Relaxed structures from a DFT study of Os on Hf's site in HfO2 (P21/c)

They can include metastable forms and reference structures, such as a clean host or a free molecule. Learned potentials proposed many of the starting structures, and made any amorphous part.

A periodic cell (Hf47O96Os, net moment 2 μB), relaxed in HSE06:
144
Lattice="-4.2489 10.3633 -5.2169 4.2489 10.3633 5.2169 11.0918 -5.1816 -5.2374" pbc="T T T"
Hf 7.729 5.36 -8.941
O 6.173 6.517 -7.956
O 6.637 3.864 -7.683
O 6.658 9.033 -7.727
O 8.502 11.256 -7.061
O 8.487 0.871 -7.042
O 8.483 6.049 -7.041
O 3.368 6.062 -7.038
Hf 5.098 10.155 -6.751
Hf 5.078 4.969 -6.74
Hf 7.304 2.373 -6.314
Hf 2.198 7.561 -6.309
Hf 7.31 7.55 -6.326
O 9.016 -1.716 -6.029
O 3.899 3.472 -6.014
O 9.025 3.456 -6.034
O -1.196 8.642 -6.021
O 3.914 8.654 -6.023
O 9.02 8.652 -6.037
O 10.824 -4.018 -5.377
O 10.857 1.244 -5.351
O 10.84 6.437 -5.351
O 5.765 11.642 -5.357
O 5.739 1.255 -5.34
O 0.64 6.438 -5.339
O 5.743 6.443 -5.34
O 0.622 11.616 -5.337
O 10.855 11.598 -5.348
O 6.213 3.923 -5.097
O 1.112 9.107 -5.111
O 6.223 9.12 -5.115
O 8.082 12.11 -4.476
O 8.052 1.715 -4.427
O 2.945 6.895 -4.423
O 8.049 6.905 -4.429
O -2.198 12.067 -4.421
O 2.943 12.076 -4.429
Hf 9.762 -2.399 -4.151
Hf 9.757 8.002 -4.15
Hf 9.805 13.212 -4.152
Hf 4.65 2.802 -4.135
Hf 9.763 2.803 -4.149
Hf -0.454 7.979 -4.138
Hf 4.659 7.995 -4.139
Hf -0.478 13.164 -4.142
Hf 4.66 13.172 -4.15
Hf 6.881 0.212 -3.7
Hf 11.983 0.206 -3.716
Hf 1.764 5.392 -3.702
Hf 6.871 5.399 -3.702
Hf 11.937 5.41 -3.739
Hf 1.76 10.577 -3.7
Hf 6.887 10.611 -3.728
Hf 11.987 10.583 -3.716
Hf 6.878 15.761 -3.706
O 8.597 -0.881 -3.419
O 3.474 4.301 -3.409
O 8.595 4.313 -3.424
O -1.615 9.487 -3.404
O 3.475 9.486 -3.41
O 8.592 9.511 -3.434
O 3.477 14.671 -3.421
O 8.59 14.676 -3.415
O 5.309 1.33 -2.729
O 10.437 1.348 -2.738
O 0.199 6.502 -2.725
O 5.307 6.518 -2.726
O 10.432 6.527 -2.736
O 0.193 11.697 -2.725
O 5.31 11.701 -2.74
O 10.433 11.715 -2.739
O 5.306 16.882 -2.733
O 5.781 -1.331 -2.507
O 0.669 3.817 -2.505
O 5.785 3.847 -2.496
O 10.906 3.869 -2.517
O 0.686 9.021 -2.496
O 5.792 9.039 -2.501
O 10.889 9.039 -2.509
O 0.669 14.213 -2.499
O 5.786 14.214 -2.51
O 2.499 0.877 -1.832
O 7.625 0.876 -1.82
O 2.505 6.051 -1.813
O 7.621 6.061 -1.821
O 12.743 6.089 -1.834
O 2.508 11.24 -1.818
O 7.628 11.264 -1.843
O 2.504 16.424 -1.818
Hf 4.217 -0.22 -1.53
Hf -0.892 4.954 -1.527
Hf 4.211 4.951 -1.521
Hf 9.331 4.968 -1.532
Hf -0.899 10.141 -1.533
Hf 4.22 10.146 -1.53
Hf 9.329 10.162 -1.541
Hf -0.887 15.329 -1.522
Hf 4.213 15.341 -1.535
Hf 1.295 2.33 -1.078
Hf 6.44 2.372 -1.091
Hf 11.606 2.412 -1.12
Hf 1.33 7.55 -1.091
Hf 6.439 7.559 -1.096
Hf 11.542 7.583 -1.088
Hf 1.322 12.737 -1.095
Hf 6.437 12.745 -1.095
Hf 1.307 17.945 -1.058
O 13.361 3.551 -0.862
O 3.024 3.451 -0.803
O 8.156 3.469 -0.812
O 3.041 8.65 -0.79
O 8.154 8.659 -0.814
O 3.034 13.831 -0.808
O 4.869 6.436 -0.114
O 9.979 6.445 -0.13
O 4.876 11.616 -0.12
O 0.234 3.896 0.114
O 5.345 3.919 0.111
O 10.478 3.934 0.091
O 0.24 9.106 0.112
O 5.352 9.094 0.129
O 10.469 9.107 0.101
O 0.243 14.276 0.116
O 5.347 14.288 0.103
O 0.374 19.336 0.261
O 2.073 6.893 0.794
O 7.186 6.897 0.785
O 12.282 6.909 0.785
O 2.067 12.061 0.787
O 7.182 12.071 0.788
O 2.114 17.214 0.789
Hf 3.789 7.964 1.087
Hf 8.898 7.986 1.075
Hf 3.771 13.177 1.067
Hf 6.013 5.398 1.525
Hf 6.004 10.574 1.522
O 2.609 4.306 1.805
O 2.575 9.469 1.812
O 7.708 9.478 1.804
O 2.598 14.652 1.817
O 4.451 6.532 2.497
O 4.372 11.68 2.488
O 4.868 9.081 2.77
Os 3.28 10.227 3.499

A periodic cell (Hf47O96Os, charge +1, net moment 3 μB), relaxed in HSE06:
144
Lattice="-4.2489 10.3633 -5.2169 4.2489 10.3633 5.2169 11.0918 -5.1816 -5.2374" pbc="T T T"
Hf 7.726 5.43 -8.924
O 6.141 6.718 -8.059
O 6.633 3.9 -7.729
O 6.793 9.198 -7.55
O 8.533 11.297 -7.052
O 8.479 0.865 -7.04
O 3.359 6.059 -7.049
O 8.431 6.06 -7.049
Hf 5.058 4.971 -6.745
Hf 5.137 10.118 -6.729
Hf 7.3 2.386 -6.319
Hf 2.196 7.56 -6.307
Hf 7.307 7.617 -6.323
O 9.001 -1.737 -6.016
O 3.909 3.476 -6.023
O 9.016 3.461 -6.041
O 3.91 8.648 -6.021
O -1.204 8.652 -6.02
O 9.05 8.653 -6.028
O 10.749 -3.875 -5.353
O 5.748 6.435 -5.378
O 10.846 6.44 -5.355
O 0.626 11.619 -5.353
O 10.857 11.646 -5.35
O 5.754 1.239 -5.337
O 10.87 1.228 -5.341
O 0.621 6.441 -5.328
O 5.753 11.6 -5.335
O 6.222 3.911 -5.115
O 1.105 9.106 -5.112
O 6.205 9.092 -5.06
O 11.237 -1.336 -5.025
O 8.08 1.671 -4.458
O 2.948 12.044 -4.457
Os 9.677 -2.47 -4.353
O 2.94 6.883 -4.435
O 8.049 6.913 -4.429
O -2.19 12.074 -4.448
O 8.053 12.095 -4.422
Hf 9.76 8 -4.162
Hf 9.766 13.189 -4.156
Hf 4.661 2.799 -4.135
Hf 9.771 2.803 -4.147
Hf -0.466 7.998 -4.132
Hf 4.644 7.986 -4.129
Hf -0.458 13.175 -4.141
Hf 4.64 13.152 -4.141
Hf 6.903 0.186 -3.727
Hf 11.975 0.201 -3.666
Hf 1.765 5.399 -3.694
Hf 6.88 5.404 -3.724
Hf 11.974 5.394 -3.724
Hf 1.754 10.573 -3.697
Hf 6.875 10.586 -3.692
Hf 11.987 10.591 -3.719
Hf 6.839 15.717 -3.681
O 8.707 -1.032 -3.474
O 3.472 4.295 -3.412
O 8.584 4.293 -3.427
O -1.659 9.506 -3.415
O 3.463 9.475 -3.4
O 8.598 9.509 -3.423
O 3.477 14.656 -3.411
O 8.586 14.696 -3.427
O 5.339 1.306 -2.752
O 10.418 1.36 -2.73
O 0.181 6.511 -2.713
O 5.315 6.507 -2.743
O 10.398 6.516 -2.743
O 0.18 11.698 -2.733
O 5.306 11.705 -2.719
O 10.431 11.723 -2.735
O 5.297 16.875 -2.73
O 5.801 -1.341 -2.515
O 5.786 3.829 -2.509
O 0.665 3.863 -2.455
O 10.899 3.861 -2.508
O 0.654 9.03 -2.497
O 5.782 9.032 -2.485
O 10.9 9.03 -2.516
O 0.681 14.21 -2.506
O 5.795 14.22 -2.497
O 7.66 0.835 -1.885
O 2.51 0.88 -1.819
O 7.618 6.045 -1.824
O 2.515 6.066 -1.823
O 12.717 6.078 -1.837
O 2.504 11.249 -1.824
O 7.619 11.242 -1.807
O 2.505 16.422 -1.814
Hf 4.227 -0.22 -1.535
Hf 9.317 4.943 -1.54
Hf -0.888 5.007 -1.526
Hf 4.231 4.963 -1.535
Hf 4.217 10.147 -1.522
Hf -0.914 10.154 -1.53
Hf 9.328 10.156 -1.537
Hf -0.879 15.345 -1.529
Hf 4.21 15.334 -1.517
Hf 11.474 7.537 -1.154
Hf 6.457 2.339 -1.121
Hf 1.343 2.376 -1.095
Hf 11.555 2.377 -1.099
Hf 1.337 7.555 -1.076
Hf 6.445 7.555 -1.096
Hf 1.324 12.741 -1.091
Hf 6.435 12.738 -1.078
Hf 1.332 17.93 -1.094
O 8.158 3.437 -0.821
O 3.019 3.486 -0.799
O 13.255 3.49 -0.807
O 8.176 8.636 -0.814
O 3.037 8.655 -0.795
O 3.04 13.833 -0.791
O 4.881 6.435 -0.126
O 10.016 6.42 -0.12
O 4.872 11.619 -0.108
O 5.356 3.911 0.096
O 10.45 3.909 0.11
O 0.229 9.103 0.112
O 5.357 9.102 0.111
O 10.491 9.079 0.095
O 0.254 14.305 0.113
O 5.349 14.283 0.125
O 0.235 19.519 0.1
O 2.074 6.895 0.797
O 7.197 6.888 0.786
O 12.324 6.892 0.777
O 2.068 12.076 0.795
O 7.192 12.074 0.791
O 2.072 17.269 0.801
Hf 3.784 7.976 1.08
Hf 8.896 7.985 1.082
Hf 3.776 13.169 1.092
Hf 6.013 5.388 1.51
Hf 6.006 10.574 1.515
O 2.617 4.305 1.811
O 2.597 9.487 1.809
O 7.725 9.483 1.801
O 2.6 14.663 1.835
O 4.459 6.514 2.486
O 4.446 11.701 2.504
O 4.912 9.03 2.715
Hf 3.33 10.14 3.668

A periodic cell (Hf47O96Os, charge +2, net moment 2 μB), relaxed in HSE06:
144
Lattice="-4.2489 10.3633 -5.2169 4.2489 10.3633 5.2169 11.0918 -5.1816 -5.2374" pbc="T T T"
Os 7.719 5.407 -8.907
O 6.251 6.465 -8.027
O 6.734 3.953 -7.787
O 6.62 9.012 -7.728
O 8.438 6.049 -7.186
O 3.397 6.082 -7.052
O 8.485 0.871 -7.038
O 8.483 11.228 -7.047
Hf 5.073 10.165 -6.751
Hf 5.061 4.957 -6.745
Hf 7.325 2.382 -6.31
Hf 2.195 7.57 -6.317
Hf 7.294 7.602 -6.302
O 9.021 3.497 -6.057
O 9.049 -1.747 -6.044
O 3.899 3.47 -6.023
O -1.201 8.647 -6.016
O 9.024 8.632 -6.044
O 3.905 8.661 -6.025
O 10.851 1.25 -5.354
O 10.839 6.432 -5.362
O 5.741 6.45 -5.38
O 10.866 11.652 -5.35
O 5.742 1.258 -5.34
O 0.604 6.462 -5.328
O 0.616 11.624 -5.33
O 5.749 11.621 -5.341
O 10.918 -4.008 -5.221
O 6.217 3.922 -5.141
O 1.105 9.109 -5.112
O 6.227 9.1 -5.117
O 8.058 1.723 -4.452
O 8.08 6.855 -4.491
O 2.937 6.886 -4.437
O -2.234 11.975 -4.382
O 2.937 12.074 -4.429
O 8.063 12.084 -4.43
Hf 9.737 -2.344 -4.153
Hf -0.454 7.952 -4.172
Hf 4.648 2.797 -4.141
Hf 9.773 2.806 -4.148
Hf 4.643 7.986 -4.139
Hf 9.768 7.994 -4.146
Hf -0.442 13.167 -4.113
Hf 4.655 13.172 -4.14
Hf 9.763 13.175 -4.147
Hf 6.861 0.223 -3.714
Hf 11.988 0.21 -3.714
Hf 1.766 5.39 -3.699
Hf 6.876 5.391 -3.714
Hf 11.989 5.394 -3.709
Hf 1.763 10.583 -3.71
Hf 6.872 10.583 -3.698
Hf 11.983 10.584 -3.704
Hf 6.872 15.759 -3.709
O -1.816 9.557 -3.473
O 8.583 -0.859 -3.431
O 3.466 4.288 -3.399
O 8.59 4.297 -3.422
O 3.452 9.471 -3.405
O 8.585 9.482 -3.423
O 3.473 14.665 -3.406
O 8.595 14.661 -3.406
O 5.3 1.334 -2.729
O 10.426 1.336 -2.738
O 0.199 6.508 -2.73
O 5.305 6.504 -2.745
O 10.433 6.524 -2.74
O 0.165 11.684 -2.728
O 5.296 11.695 -2.723
O 10.43 11.754 -2.722
O 5.316 16.877 -2.725
O 5.786 -1.328 -2.511
O 0.675 3.835 -2.498
O 5.787 3.847 -2.509
O 10.909 3.848 -2.512
O 0.551 9.03 -2.531
O 5.775 9.03 -2.506
O 10.901 9.048 -2.511
O 0.669 14.197 -2.507
O 5.791 14.212 -2.506
O 2.501 0.878 -1.808
O 7.619 0.89 -1.833
O 2.499 6.043 -1.808
O 12.742 6.049 -1.818
O 7.631 6.074 -1.848
O 2.477 11.222 -1.812
O 7.618 11.245 -1.824
O 2.506 16.422 -1.816
Hf 4.222 -0.208 -1.535
Hf -0.889 4.967 -1.532
Hf 4.213 4.956 -1.529
Hf 9.332 4.965 -1.539
Hf 4.21 10.144 -1.524
Hf -0.876 10.166 -1.507
Hf 9.327 10.15 -1.529
Hf -0.889 15.336 -1.526
Hf 4.225 15.324 -1.533
Hf 1.326 2.377 -1.098
Hf 6.442 2.379 -1.096
Hf 11.561 2.374 -1.1
Hf 1.32 7.547 -1.091
Hf 6.442 7.557 -1.101
Hf 11.546 7.557 -1.105
Hf 1.334 12.743 -1.084
Hf 6.43 12.733 -1.09
Hf 1.353 17.906 -1.099
O 3.022 3.431 -0.767
O 13.325 3.442 -0.816
O 8.15 3.478 -0.8
O 3.023 8.643 -0.806
O 8.153 8.656 -0.805
O 3.04 13.826 -0.803
O 4.876 6.433 -0.13
O 9.993 6.437 -0.126
O 4.86 11.62 -0.102
O 0.242 3.9 0.117
O 5.336 3.916 0.115
O 10.48 3.921 0.097
O 0.242 9.111 0.103
O 5.341 9.104 0.113
O 10.473 9.103 0.097
O 0.229 14.3 0.112
O 5.348 14.298 0.103
O 0.309 19.572 0.187
O 2.068 6.884 0.789
O 7.19 6.89 0.782
O 12.311 6.892 0.779
O 2.057 12.089 0.805
O 7.18 12.073 0.791
O 2.07 17.277 0.808
Hf 3.785 7.975 1.075
Hf 8.9 7.988 1.074
Hf 3.781 13.171 1.083
Hf 6.015 5.397 1.506
Hf 6.007 10.574 1.525
O 2.59 4.267 1.82
O 2.612 9.484 1.81
O 7.713 9.483 1.807
O 2.611 14.685 1.801
O 4.442 6.498 2.484
O 4.421 11.699 2.537
O 4.913 9.016 2.741
Hf 3.348 10.14 3.675

A periodic cell (Hf47O96Os, charge +3, net moment 1 μB), relaxed in HSE06:
144
Lattice="-4.2489 10.3633 -5.2169 4.2489 10.3633 5.2169 11.0918 -5.1816 -5.2374" pbc="T T T"
Hf 7.755 5.394 -8.925
O 6.195 6.516 -7.957
O 6.669 3.853 -7.728
O 6.671 9.036 -7.737
O 8.503 0.89 -7.06
O 8.518 11.279 -7.102
O 8.5 6.044 -7.034
O 3.372 6.07 -7.033
Hf 5.09 4.97 -6.754
Hf 5.079 10.141 -6.756
Hf 7.298 2.374 -6.316
Hf 2.191 7.556 -6.3
Hf 7.311 7.555 -6.313
O 9.008 -1.734 -6.046
O 3.898 3.496 -5.994
O 9.018 3.475 -6.006
O -1.207 8.646 -6.02
O 9.024 8.649 -6.037
O 3.89 8.656 -6.008
O 10.869 -3.92 -5.352
O 5.752 11.625 -5.363
O 5.738 1.266 -5.335
O 0.604 6.426 -5.311
O 5.739 6.441 -5.339
O 10.861 6.384 -5.326
O 0.63 11.641 -5.34
O 10.863 11.609 -5.349
O 6.221 3.922 -5.106
O 1.089 9.114 -5.052
O 6.22 9.101 -5.129
O 8.085 1.673 -4.453
O 8.067 12.066 -4.46
O 2.924 6.883 -4.395
O 8.054 6.892 -4.434
O -2.168 12.089 -4.419
O 2.955 12.066 -4.434
Hf 9.75 -2.395 -4.151
Hf -0.486 7.976 -4.172
Hf 4.674 13.177 -4.16
Hf 4.648 2.812 -4.134
Hf 9.731 2.828 -4.128
Hf 4.655 7.979 -4.147
Hf 9.767 7.981 -4.137
Hf -0.452 13.157 -4.133
Hf 9.767 13.176 -4.146
Hf 1.743 5.354 -3.758
Hf 6.87 0.202 -3.708
Hf 11.976 0.154 -3.678
Hf 6.869 5.407 -3.714
Hf 12.001 5.383 -3.699
Hf 1.802 10.606 -3.712
Hf 6.896 10.57 -3.728
Hf 11.967 10.574 -3.717
Hf 6.872 15.76 -3.698
O 8.582 -0.902 -3.413
O 3.452 4.343 -3.352
O 8.577 4.304 -3.413
O -1.551 9.502 -3.388
O 3.473 9.472 -3.392
O 8.594 9.479 -3.418
O 3.474 14.67 -3.429
O 8.584 14.658 -3.404
O 10.428 1.319 -2.792
O 5.312 1.335 -2.732
O 5.278 6.505 -2.719
O 10.419 6.513 -2.727
O 0.217 11.646 -2.718
O 5.293 11.669 -2.736
O 10.425 11.699 -2.734
O 5.297 16.875 -2.716
O 0.272 6.576 -2.636
O 5.769 -1.334 -2.483
O 5.78 3.848 -2.493
O 0.682 3.873 -2.507
O 10.892 3.852 -2.526
O 5.791 9.024 -2.515
O 10.904 9.033 -2.508
O 0.659 14.19 -2.503
O 5.782 14.193 -2.518
O 0.786 8.881 -2.335
O 2.506 0.9 -1.824
O 7.628 0.874 -1.831
O 12.737 6.049 -1.844
O 7.6 6.057 -1.818
O 2.514 11.221 -1.805
O 7.623 11.251 -1.838
O 2.487 16.404 -1.813
O 2.394 6.179 -1.74
Hf -0.941 4.92 -1.552
Hf 4.257 10.216 -1.587
Hf 4.216 -0.201 -1.529
Hf 4.296 4.936 -1.5
Hf 9.331 4.976 -1.527
Hf -0.908 10.142 -1.494
Hf 9.33 10.149 -1.53
Hf -0.887 15.32 -1.515
Hf 4.209 15.321 -1.548
Hf 1.331 2.384 -1.089
Hf 6.46 2.362 -1.106
Hf 11.567 2.386 -1.113
Os 1.331 7.507 -1.087
Hf 11.532 7.543 -1.102
Hf 6.442 7.559 -1.104
Hf 1.323 12.729 -1.076
Hf 6.466 12.746 -1.103
Hf 1.322 17.918 -1.087
O 2.802 8.581 -0.864
O 3.015 3.536 -0.779
O 8.16 3.466 -0.81
O 13.281 3.476 -0.817
O 8.127 8.666 -0.796
O 3.043 13.808 -0.817
O -0.116 6.518 -0.236
O 9.966 6.442 -0.113
O 4.82 6.451 -0.125
O 4.893 11.636 -0.132
O 5.364 3.93 0.096
O 10.478 3.93 0.09
O 0.2 3.965 0.105
O 0.301 8.998 0.082
O 5.206 9.108 0.062
O 10.453 9.098 0.106
O 0.246 14.266 0.116
O 5.356 14.293 0.089
O 0.26 19.471 0.117
O 1.995 6.953 0.666
O 7.14 6.922 0.796
O 12.302 6.876 0.769
O 2.077 12.072 0.8
O 7.184 12.094 0.796
O 2.081 17.254 0.795
Hf 3.819 7.978 1.124
Hf 8.886 7.988 1.087
Hf 3.785 13.153 1.063
Hf 6.017 5.391 1.523
Hf 6.008 10.594 1.515
O 2.621 4.332 1.795
O 2.614 9.458 1.785
O 7.702 9.494 1.806
O 2.632 14.689 1.794
O 4.427 6.524 2.485
O 4.444 11.704 2.487
O 4.926 9.026 2.706
Hf 3.362 10.157 3.698

A periodic cell (Hf47O96Os, charge -4), relaxed in HSE06:
144
Lattice="-4.2489 10.3633 -5.2169 4.2489 10.3633 5.2169 11.0918 -5.1816 -5.2374" pbc="T T T"
Os 7.849 5.593 -8.375
O 5.966 6.524 -7.987
O 6.663 9.015 -7.786
O 6.706 3.873 -7.729
O 8.466 0.864 -7.047
O 3.351 6.032 -7.007
O 8.473 11.209 -7.01
Hf 5.141 4.975 -6.756
Hf 5.11 10.112 -6.763
Hf 9.853 5.162 -6.724
Hf 7.342 7.364 -6.548
Hf 7.318 2.382 -6.318
Hf 2.187 7.547 -6.284
O 8.972 -1.675 -6.051
O 8.99 8.536 -6.074
O 9.045 3.429 -6.027
O 3.927 3.467 -6.029
O -1.204 8.634 -6.025
O 3.907 8.628 -6.033
O 10.72 -3.792 -5.538
O 5.806 6.479 -5.352
O 10.832 11.593 -5.355
O 5.748 1.264 -5.35
O 10.842 1.255 -5.347
O 0.617 6.437 -5.321
O 10.938 6.444 -5.316
O 0.614 11.607 -5.32
O 5.746 11.623 -5.344
O 8.473 6.138 -5.25
O 6.231 3.943 -5.121
O 1.09 9.099 -5.088
O 6.2 9.155 -5.142
O 8.051 1.712 -4.422
O 2.953 6.897 -4.418
O -2.221 12.113 -4.382
O 2.9 12.079 -4.386
O 8.045 12.144 -4.417
Hf 9.803 -2.405 -4.21
Hf 4.71 7.994 -4.158
Hf 9.815 13.245 -4.183
Hf 4.678 2.831 -4.138
Hf 9.791 2.801 -4.124
Hf 9.483 7.81 -4.147
Hf -0.528 8.062 -4.082
Hf 4.635 13.138 -4.124
Hf -0.504 13.154 -4.127
Hf 6.892 0.203 -3.697
Hf 11.994 0.213 -3.72
Hf 1.755 5.421 -3.681
Hf 11.99 5.393 -3.718
Hf 6.999 5.466 -3.71
Hf 11.938 10.544 -3.731
Hf 6.909 10.581 -3.744
Hf 6.888 15.767 -3.684
Hf 1.706 10.555 -3.635
O 8.723 9.668 -3.541
O 8.591 -0.889 -3.429
O 3.457 4.302 -3.413
O 8.6 4.261 -3.354
O 3.456 9.48 -3.423
O -1.603 9.604 -3.405
O 3.489 14.697 -3.449
O 8.588 14.667 -3.398
O 7.669 7.375 -3.319
O 5.262 6.478 -2.756
O 5.312 1.323 -2.726
O 10.427 1.313 -2.738
O 0.169 6.537 -2.718
O 10.366 6.458 -2.728
O 0.152 11.73 -2.677
O 5.324 11.696 -2.74
O 10.436 11.75 -2.739
O 5.306 16.884 -2.726
O 5.784 -1.345 -2.485
O 0.655 3.839 -2.5
O 5.779 3.819 -2.52
O 10.902 3.823 -2.472
O 10.895 9.012 -2.496
O 0.66 9.053 -2.463
O 5.762 9.059 -2.536
O 0.677 14.225 -2.497
O 5.775 14.21 -2.488
O 7.61 0.831 -1.798
O 2.513 0.86 -1.826
O 2.482 6.062 -1.8
O 12.706 6.06 -1.844
O 7.616 11.216 -1.816
O 2.511 11.252 -1.806
O 2.504 16.42 -1.828
O 7.479 5.729 -1.562
Hf 9.367 10.173 -1.573
Hf 4.215 -0.221 -1.517
Hf 9.328 4.913 -1.472
Hf -0.903 4.968 -1.534
Hf 4.235 4.975 -1.537
Hf 4.227 10.141 -1.548
Hf -0.899 15.283 -1.488
Hf 4.211 15.343 -1.526
Hf 6.566 7.517 -1.258
Hf 1.318 2.328 -1.06
Hf 6.436 2.359 -1.082
Hf 11.564 2.37 -1.084
Hf 1.281 7.609 -1.079
Hf 11.536 7.551 -1.117
Hf 1.306 12.744 -1.06
Hf 6.464 12.745 -1.1
Hf 1.295 17.949 -1.084
O 8.218 8.64 -0.858
O 8.214 3.318 -0.815
O 3.04 3.46 -0.797
O 13.205 3.524 -0.815
O 3.034 8.656 -0.81
O 3.054 13.836 -0.809
O 4.895 11.634 -0.15
O 9.97 6.438 -0.117
O 4.89 6.451 -0.147
O 5.377 9.119 0.049
O 0.18 19.409 -0.034
O 5.356 3.922 0.103
O 10.45 3.932 0.139
O 0.248 3.957 0.086
O 10.469 9.115 0.115
O 0.214 14.273 0.104
O 5.371 14.296 0.112
O 0.264 9.056 0.211
O 2.083 6.899 0.807
O 12.27 6.907 0.774
O 7.178 6.958 0.783
O 2.12 12.072 0.808
O 7.206 12.087 0.784
O 2.031 17.28 0.816
Hf 3.819 7.987 1.044
Hf 8.904 7.991 1.072
Hf 3.807 13.175 1.077
Hf 6.013 5.425 1.487
Hf 6.022 10.57 1.476
O 2.615 4.322 1.823
O 2.632 9.487 1.798
O 7.753 9.508 1.783
O 2.606 14.684 1.783
O 4.483 11.678 2.429
O 4.434 6.517 2.488
O 4.964 9.028 2.649
Hf 3.383 10.161 3.686

A periodic cell (Hf47O96Os, charge -3, net moment 1 μB), relaxed in HSE06:
144
Lattice="-4.2489 10.3633 -5.2169 4.2489 10.3633 5.2169 11.0918 -5.1816 -5.2374" pbc="T T T"
Hf 7.785 5.48 -8.835
O 5.963 6.419 -7.978
O 6.595 9.226 -7.773
O 6.649 3.826 -7.716
Os 7.543 7.541 -7.219
O 8.47 0.836 -7.045
O 3.309 6.014 -6.995
O 8.483 11.24 -7.041
O 8.46 5.835 -6.868
Hf 5.109 4.997 -6.683
Hf 5.069 10.135 -6.702
Hf 7.305 2.364 -6.326
Hf 2.179 7.548 -6.296
O 9.089 8.52 -6.216
O 9.078 3.361 -6.057
O 9.043 -1.713 -6.017
O 3.91 3.449 -6.02
O -1.218 8.648 -6.029
O 3.864 8.629 -6.028
O 10.879 -3.888 -5.367
O 5.735 1.237 -5.355
O 10.863 1.24 -5.351
O 0.662 11.618 -5.351
O 5.732 11.704 -5.365
O 0.593 6.426 -5.343
O 10.863 6.414 -5.341
O 10.837 11.617 -5.345
O 6.263 3.864 -5.11
O 5.479 6.271 -5.137
O 1.08 9.113 -5.109
O 6.055 9.256 -5.04
O -2.006 11.912 -4.6
O 8.052 1.696 -4.423
O 2.861 6.952 -4.38
O 2.942 12.093 -4.411
O 8.041 12.109 -4.439
O 7.987 6.919 -4.197
Hf 9.623 7.935 -4.239
Hf 4.703 7.962 -4.173
Hf 4.661 13.185 -4.153
Hf 9.842 -2.38 -4.106
Hf 4.66 2.805 -4.146
Hf 9.754 2.81 -4.135
Hf -0.469 7.983 -4.133
Hf -0.484 13.158 -4.147
Hf 9.768 13.205 -4.134
Hf 6.886 0.197 -3.699
Hf 11.986 0.235 -3.732
Hf 1.762 5.402 -3.701
Hf 6.833 5.425 -3.715
Hf 11.978 5.416 -3.7
Hf 1.771 10.574 -3.696
Hf 6.859 10.594 -3.73
Hf 11.954 10.552 -3.72
Hf 6.899 15.777 -3.699
O 8.613 9.551 -3.491
O 8.545 -0.914 -3.391
O 3.472 4.313 -3.417
O 8.587 4.303 -3.429
O -1.605 9.469 -3.395
O 3.467 9.49 -3.406
O 3.47 14.695 -3.434
O 8.559 14.65 -3.402
O 5.304 1.327 -2.742
O 10.421 1.387 -2.74
O 0.185 6.51 -2.725
O 10.421 6.525 -2.74
O 0.19 11.688 -2.718
O 5.301 11.702 -2.741
O 10.415 11.697 -2.742
O 5.287 16.879 -2.741
O 5.284 6.536 -2.638
O 5.762 -1.342 -2.499
O 0.668 3.84 -2.524
O 5.761 3.833 -2.499
O 10.913 3.879 -2.509
O 0.711 9.007 -2.498
O 5.798 9.03 -2.478
O 10.898 9.035 -2.51
O 0.687 14.21 -2.505
O 5.77 14.203 -2.512
O 2.527 0.885 -1.892
O 7.6 0.871 -1.806
O 2.485 6.031 -1.786
O 12.746 6.08 -1.827
O 2.498 11.239 -1.805
O 7.611 11.225 -1.81
O 2.487 16.414 -1.798
O 7.557 5.978 -1.727
Hf 4.219 10.137 -1.551
Hf 9.336 10.14 -1.56
Hf 4.214 -0.211 -1.535
Hf -0.892 4.953 -1.528
Hf 4.226 4.97 -1.518
Hf 9.321 4.987 -1.544
Hf -0.874 10.101 -1.504
Hf -0.906 15.31 -1.533
Hf 4.212 15.331 -1.542
Hf 1.343 2.358 -1.104
Hf 6.443 2.379 -1.096
Hf 11.555 2.394 -1.112
Hf 6.431 7.547 -1.085
Hf 1.332 7.554 -1.085
Hf 11.562 7.574 -1.097
Hf 1.302 12.743 -1.085
Hf 6.451 12.741 -1.107
Hf 1.304 17.929 -1.066
O 3.055 3.456 -0.825
O 8.165 3.453 -0.819
O 13.267 3.493 -0.818
O 3.05 8.641 -0.802
O 8.168 8.621 -0.845
O 3.041 13.822 -0.82
O 4.853 6.433 -0.077
O 9.98 6.46 -0.134
O 4.877 11.62 -0.134
O 0.302 3.93 0.081
O 5.353 3.922 0.111
O 10.464 3.964 0.094
O 0.252 9.099 0.127
O 5.348 9.102 0.111
O 10.463 9.105 0.1
O 0.229 14.292 0.089
O 5.355 14.291 0.095
O 0.223 19.491 0.114
O 7.163 6.926 0.823
O 12.299 6.902 0.782
O 2.056 6.957 0.818
O 2.075 12.088 0.795
O 7.182 12.086 0.779
O 2.056 17.259 0.808
Hf 3.785 8.004 1.098
Hf 8.901 7.982 1.068
Hf 3.79 13.172 1.067
Hf 5.989 5.402 1.528
Hf 6.012 10.582 1.494
O 2.675 4.398 1.72
O 2.62 9.515 1.814
O 7.729 9.494 1.774
O 2.606 14.665 1.793
O 4.44 6.539 2.512
O 4.448 11.698 2.475
O 4.927 9.043 2.725
Hf 3.37 10.166 3.713
